Relaxed surfaces of NaSrBiO4 (P4122)

Miller indices refer to the conventional cell with roughly a = 7.0 Å, c = 9.6 Å. A slab's termination, or an adsorbate's site, needn't be the most stable one. Unless it was free, the lattice is the bulk crystal's, which may come from another functional.

A (001) slab (16 Bi, 16 Na, 64 O and 16 Sr atoms), relaxed in r2SCAN with the first 58 atoms held:
112
Lattice="7.0202 0 0 0 14.0403 0 0 0 34.6226" pbc="T T F"
Na 1.734 1.734 12.506
Na 1.734 8.754 12.506
O 4.99 3.583 13.459
O 4.99 10.603 13.459
O 1.997 6.557 13.628
O 1.997 13.577 13.628
Sr 0 5.094 13.707
Bi 3.51 5.149 13.707
Sr 0 12.114 13.707
Bi 3.51 12.169 13.707
O 5.024 6.557 13.786
O 5.024 13.577 13.786
O 2.03 3.583 13.955
O 2.03 10.603 13.955
Na 5.286 1.734 14.908
Na 5.286 8.754 14.908
O 3.437 4.99 15.862
O 3.437 12.01 15.862
O 0.464 1.997 16.031
O 0.464 9.017 16.031
Sr 1.926 0 16.11
Bi 1.871 3.51 16.11
Sr 1.926 7.02 16.11
Bi 1.871 10.53 16.11
O 0.464 5.024 16.189
O 0.464 12.044 16.189
O 3.437 2.03 16.358
O 3.437 9.051 16.358
Na 5.286 5.286 17.311
Na 5.286 12.306 17.311
O 2.03 3.437 18.265
O 2.03 10.458 18.265
O 5.024 0.464 18.434
O 5.024 7.484 18.434
Sr 0 1.926 18.513
Bi 3.51 1.871 18.513
Sr 0 8.946 18.513
Bi 3.51 8.891 18.513
O 1.997 0.464 18.592
O 1.997 7.484 18.592
O 4.99 3.437 18.76
O 4.99 10.458 18.76
Na 1.734 5.286 19.714
Na 1.734 12.306 19.714
O 3.583 2.03 20.668
O 3.583 9.051 20.668
O 6.557 5.024 20.837
O 6.557 12.044 20.837
Sr 5.094 0 20.916
Bi 5.149 3.51 20.916
Sr 5.094 7.02 20.916
Bi 5.149 10.53 20.916
O 6.557 1.997 20.995
O 6.557 9.017 20.995
O 3.583 4.99 21.163
O 3.583 12.01 21.163
Na 1.734 1.734 22.117
Na 1.734 8.754 22.117
Na 3.609 12.477 8.467
O 1.938 3.178 8.607
O 2.026 10.538 8.593
O 4.837 7.795 8.733
O 4.813 0.449 8.781
Sr 6.966 1.789 8.829
Sr 6.932 9.116 8.76
Bi 3.311 1.817 9.138
Bi 3.265 9 9.112
O 1.93 0.265 9.167
O 4.925 3.282 9.198
O 1.772 7.624 9.215
O 4.859 10.607 9.206
Na 1.773 5.239 9.932
Na 1.55 12.267 10.347
O 3.575 1.983 11.211
O 6.579 5.011 11.23
Sr 5.135 6.999 11.187
O 3.583 9.065 11.188
O 6.565 9.058 11.233
O 6.584 1.974 11.301
Bi 5.174 3.507 11.294
Bi 5.15 10.553 11.313
O 6.545 12.073 11.291
Sr 5.118 0.02 11.359
O 3.605 4.989 11.535
O 3.575 12.033 11.548
O 5.017 3.592 23.113
O 4.987 10.609 23.058
Sr 0.03 5.173 23.279
Bi 3.539 5.17 23.326
Bi 3.499 12.175 23.307
O 5.021 13.582 23.331
O 2.018 3.584 23.434
O 2.026 6.563 23.351
O 5.043 6.554 23.391
O 2.012 10.606 23.406
Sr 6.992 12.107 23.398
O 1.987 13.613 23.359
Na 5.254 1.523 24.32
Na 5.247 8.922 24.729
O 0.48 8.847 25.295
O 3.445 11.911 25.386
O 0.403 1.869 25.512
Bi 1.879 3.293 25.496
O 3.427 4.884 25.463
Bi 1.904 10.31 25.499
O 0.52 4.795 25.843
Sr 1.898 6.977 25.819
Sr 1.985 13.946 25.829
O 0.668 11.871 25.869
O 3.397 2.044 26.014
Na 5.392 3.709 26.143
O 3.282 8.963 26.084

A (110) slab (12 Bi, 12 Na, 48 O and 12 Sr atoms), relaxed in r2SCAN:
84
Lattice="9.6113 0 0 0 9.928 0 0 0 30.292" pbc="T T F"
Na 2.032 6.852 8.532
O 4.448 0.942 8.845
O 0.382 1.108 8.775
O 4.479 6.741 8.832
O 6.715 8.747 8.791
O 2.395 3.271 8.878
Sr 9.538 3.511 8.945
Sr 7.038 6.332 8.974
O 2.593 8.969 9.01
Bi 2.353 1.254 9.15
Bi 4.739 8.747 9.17
O 0.014 6.025 9.298
O 7.17 3.961 9.447
Na 8.397 9.875 10.037
Na 3.629 4.822 10.199
O 2.442 1.21 11.184
O 4.794 8.871 11.204
Sr 4.931 1.409 11.337
O 9.415 4.012 11.442
Bi 0 6.157 11.381
Bi 7.256 3.859 11.485
O 7.457 6.027 11.468
O 9.515 8.208 11.545
O 7.375 1.8 11.607
O 2.145 6.156 11.591
Sr 2.349 8.743 11.571
O 5.101 3.903 11.682
Na 1.179 2.496 12.67
Na 6.005 7.502 12.712
O 7.016 3.955 13.639
O 0.211 6.018 13.566
O 2.673 3.967 13.716
O 4.801 1.807 13.791
Bi 4.853 3.872 13.822
O 4.511 6.003 13.751
Bi 2.338 6.083 13.801
O 2.385 8.147 13.907
Sr 9.467 8.474 14.042
Sr 7.277 1.446 14.06
O 0.12 0.999 14.406
O 7.044 8.945 14.423
Na 3.642 9.924 15.108
Na 8.448 4.968 15.184
O 4.925 3.965 15.886
O 2.238 5.947 15.869
Sr 2.471 3.518 16.232
Sr 4.662 6.418 16.25
O 7.19 6.745 16.385
Bi 0.048 1.092 16.47
O 9.607 3.157 16.501
Bi 7.144 8.809 16.491
O 9.317 8.889 16.541
O 7.479 0.997 16.576
O 2.21 1.009 16.653
O 5.016 8.874 16.726
Na 5.984 2.468 17.622
Na 1.199 7.39 17.58
O 0.295 1.061 18.61
O 2.569 3.164 18.685
Sr 7.154 6.149 18.721
O 4.709 6.684 18.747
O 6.95 8.736 18.701
Bi 2.45 1.105 18.807
O 2.651 8.865 18.824
O 4.609 0.952 18.85
Bi 4.806 8.735 18.911
Sr 0.126 3.555 18.955
O 7.248 3.754 19.108
O 9.599 6.021 19.088
Na 8.434 0.142 20.093
Na 3.592 5.018 20.255
O 2.364 1.003 20.845
O 4.82 8.867 20.994
Bi 7.159 3.71 21.142
Bi 9.545 6.145 21.122
Sr 4.733 1.453 21.347
O 7.398 5.923 21.282
Sr 2.233 8.56 21.318
O 7.201 1.693 21.414
O 9.254 4.022 21.447
O 5.188 3.856 21.517
O 1.91 6.145 21.501
O 9.285 8.151 21.46
Na 6.838 8.04 21.76

A (001) slab (8 Bi, 8 Na, 32 O and 8 Sr atoms), relaxed in r2SCAN with the first 28 atoms held:
56
Lattice="7.0202 0 0 0 7.0202 0 0 0 33.6688" pbc="T T F"
O 4.99 3.583 12.506
O 1.997 6.557 12.674
Sr 0 5.094 12.753
Bi 3.51 5.149 12.753
O 5.024 6.557 12.832
O 2.03 3.583 13.001
Na 5.286 1.734 13.955
O 3.437 4.99 14.908
O 0.464 1.997 15.077
Sr 1.926 0 15.156
Bi 1.871 3.51 15.156
O 0.464 5.024 15.235
O 3.437 2.03 15.404
Na 5.286 5.286 16.358
O 2.03 3.437 17.311
O 5.024 0.464 17.48
O 1.997 0.464 17.638
Sr 0 1.926 17.559
Bi 3.51 1.871 17.559
O 4.99 3.437 17.807
Na 1.734 5.286 18.76
O 3.583 2.03 19.714
O 6.557 5.024 19.883
Sr 5.094 0 19.962
O 6.557 1.997 20.041
Bi 5.149 3.51 19.962
O 3.583 4.99 20.209
Na 1.734 1.734 21.163
O 1.87 3.324 7.657
O 4.734 0.665 7.802
Sr 6.857 1.966 7.788
Bi 3.206 1.932 8.215
O 4.823 3.425 8.274
O 1.731 0.515 8.394
Na 1.729 5.259 9.047
Sr 5.09 6.966 10.239
O 3.554 2.006 10.288
O 6.528 1.962 10.303
O 6.559 4.995 10.314
Bi 5.143 3.493 10.36
O 3.566 4.983 10.62
Na 1.637 1.655 11.477
O 5.015 3.603 22.181
Sr 0.048 5.137 22.295
Bi 3.534 5.167 22.37
O 5.064 6.547 22.416
O 2.027 6.603 22.417
O 2.016 3.586 22.523
Na 5.2 1.544 23.378
O 3.434 4.941 24.52
O 0.342 1.926 24.582
Bi 1.861 3.341 24.601
Sr 1.891 7.006 24.847
O 0.501 4.892 24.886
O 3.376 2.024 25.058
Na 5.409 3.749 25.137

A (100) slab (8 Bi, 8 Na, 32 O and 8 Sr atoms), relaxed in r2SCAN with the first 20 atoms held:
56
Lattice="7.0202 0 0 0 9.6113 0 0 0 28.1698" pbc="T T F"
O 4.99 6.961 11.601
O 2.03 7.456 11.601
Bi 1.871 0 11.674
O 2.03 2.155 11.746
O 4.99 2.65 11.746
Bi 5.149 4.806 11.674
O 3.437 0.248 13.153
O 3.583 4.558 13.153
O 6.557 4.885 13.187
O 0.464 9.532 13.187
Sr 0 2.403 13.258
Bi 3.51 2.403 13.312
Na 1.734 6.007 13.45
Na 5.286 8.41 13.45
O 5.024 2.324 14.72
O 1.997 2.482 14.72
Sr 1.926 0 15.184
Sr 5.094 4.806 15.184
O 1.997 7.129 15.647
O 5.024 7.287 15.647
O 4.172 2.032 8.142
O 2.848 2.774 8.142
Sr 2.372 0.385 8.269
Sr 4.648 4.421 8.269
O 4.975 6.98 8.615
O 2.045 7.437 8.615
Sr 0 7.208 9.889
Bi 3.51 7.208 10.025
O 0.577 0.168 10.062
Na 5.35 1.148 10.073
Na 1.67 3.658 10.073
O 6.443 4.638 10.062
O 3.474 5.055 10.285
O 3.546 9.362 10.285
Na 5.287 1.2 16.951
Na 1.733 3.606 16.951
Sr 0 7.208 17.041
Bi 3.51 7.208 17.048
O 0.49 0.095 17.217
O 6.53 4.711 17.217
O 3.595 5.068 17.224
O 3.425 9.349 17.224
O 5.03 6.985 18.591
O 1.99 7.432 18.591
Bi 5.171 4.852 18.784
Bi 1.849 9.565 18.784
O 1.974 2.235 18.938
O 5.046 2.571 18.938
Na 1.672 5.788 20.036
Na 5.348 8.629 20.036
O 3.434 0.195 20.105
O 3.586 4.611 20.105
O 0.358 0.029 20.186
O 6.662 4.777 20.186
Sr 0 2.403 20.299
Bi 3.51 2.403 20.349

A (210) slab (16 Bi, 16 Na, 64 O and 16 Sr atoms), relaxed in r2SCAN:
112
Lattice="9.6113 0 0 0 15.6976 0 0 0 27.7501" pbc="T T F"
Bi 7.034 13.585 7.625
O 9.42 13.654 7.793
O 4.933 13.471 8.023
O 7.424 15.451 8.52
Bi 9.559 15.445 8.717
O 2.071 15.531 8.705
Sr 0.345 7.228 8.778
Na 7.297 2.983 8.915
O 7.499 7.644 8.936
Na 0.894 11.909 8.91
O 9.5 1.756 9.033
Sr 2.721 2.289 9
O 5.004 2.749 9.149
O 2.432 6.136 9.314
Sr 7.144 10.03 9.263
O 4.781 10.573 9.287
O 2.101 4.672 9.41
O 0.18 9.633 9.52
O 7.072 12.543 9.468
Sr 4.608 4.996 9.746
Bi 4.795 12.539 9.838
O 2.634 12.816 10.003
Na 5.823 0.761 10.056
O 7.217 5.023 10.262
Na 3.783 8.789 10.258
O 4.58 14.65 10.649
O 0.244 14.814 10.674
Bi 2.483 14.86 10.723
Bi 7.288 6.989 10.876
O 5.155 7.176 11.016
O 9.443 7.139 11.12
O 2.519 1.174 11.225
O 7.515 9.091 11.528
Na 8.291 13.271 11.508
Sr 0.1 1.537 11.586
Na 1.334 5.396 11.584
Bi 0.043 9.265 11.576
O 2.19 9.241 11.776
O 4.976 12.033 11.849
O 7.21 1.509 11.971
O 4.623 4.513 12.214
O 9.584 11.249 12.154
Sr 2.466 11.715 12.213
Sr 7.067 3.924 12.431
O 2.383 14.148 12.666
O 0.032 3.667 12.76
O 6.968 6.428 12.938
Na 3.632 2.385 13.028
Bi 4.787 6.39 13.028
O 2.64 6.624 13.08
Na 6.079 10.184 13.089
Sr 4.841 14.172 13.08
O 7.308 14.496 13.347
O 0.279 8.633 13.646
O 4.592 8.455 13.688
Bi 2.439 8.631 13.848
Bi 7.245 0.788 13.902
O 5.084 0.785 14.104
O 9.398 0.964 14.062
O 2.502 10.621 14.403
O 7.446 2.794 14.67
Bi 9.593 3.028 14.723
Na 8.438 7.034 14.722
Sr 0.035 10.944 14.67
Na 1.274 14.932 14.661
O 2.162 2.991 14.812
O 4.838 5.752 14.99
O 7.189 10.969 15.084
Sr 2.261 5.494 15.319
O 9.428 4.905 15.536
Sr 7.272 13.402 15.537
O 4.778 13.867 15.596
O 2.404 7.909 15.779
O 0.171 13.083 15.901
O 6.996 0.178 15.975
Bi 4.849 0.154 16.174
O 2.709 0.327 16.222
Na 6.14 4.022 16.166
Sr 4.906 7.882 16.164
Na 3.486 11.845 16.242
O 7.324 8.245 16.525
O 4.637 2.279 16.63
O 0.349 2.243 16.734
Bi 2.482 2.43 16.874
Bi 7.288 10.256 17.027
O 5.049 10.302 17.076
O 9.385 10.467 17.101
Na 8.588 0.629 17.492
O 2.412 4.396 17.488
Na 1.018 8.658 17.694
O 7.44 12.3 17.747
Bi 9.601 12.577 17.912
Sr 9.414 4.422 18.004
O 4.985 15.483 18.23
O 6.906 4.746 18.341
O 2.266 12.573 18.282
O 7.238 3.282 18.436
O 9.587 14.543 18.463
Sr 2.338 15.086 18.487
O 0.198 6.67 18.601
O 4.694 7.663 18.717
O 2.693 1.774 18.814
Na 2.492 6.436 18.835
Sr 7.526 7.129 18.75
Na 5.7 13.207 18.84
Sr 5.151 2.19 18.972
O 6.876 9.586 19.046
Bi 4.753 9.671 19.033
O 2.619 9.665 19.23
O 0.128 11.645 19.727
O 4.614 11.462 19.957
Bi 2.228 11.531 20.125
